Relaxed crystal structures

KIrPtSb2 (I-4m2), relaxed in r2SCAN+rVV10:
{"group": "I-4m2", "cell": {"a": 4.083, "c": 14.865}, "sites": [["K", "2a", 0, 0, 0], ["Ir", "2c", 0, 0.5, 0.25], ["Pt", "2d", 0, 0.5, 0.75], ["Sb", "4e", 0, 0, 0.3616]]}

CsIrPtSb2 (I-4m2), relaxed in r2SCAN+rVV10:
{"group": "I-4m2", "cell": {"a": 4.102, "c": 16.181}, "sites": [["Cs", "2a", 0, 0, 0], ["Ir", "2c", 0, 0.5, 0.25], ["Pt", "2d", 0, 0.5, 0.75], ["Sb", "4e", 0, 0, 0.3517]]}

BaRhIrSb2 (I-4m2), relaxed in r2SCAN+rVV10:
{"group": "I-4m2", "cell": {"a": 4.23, "c": 13.693}, "sites": [["Ba", "2a", 0, 0, 0], ["Rh", "2c", 0, 0.5, 0.25], ["Ir", "2d", 0, 0.5, 0.75], ["Sb", "4e", 0, 0, 0.3601]]}

KBaPt3Sb3 (P-6), relaxed in r2SCAN+rVV10:
{"group": "P-6", "cell": {"a": 7.406, "c": 5.355}, "sites": [["Ba", "1a", 0, 0, 0], ["K", "1c", "1/3", "2/3", 0], ["Pt", "3k", 0.2663, -0.0121, 0.5], ["Sb", "3k", 0.621, 0.0169, 0.5]]}
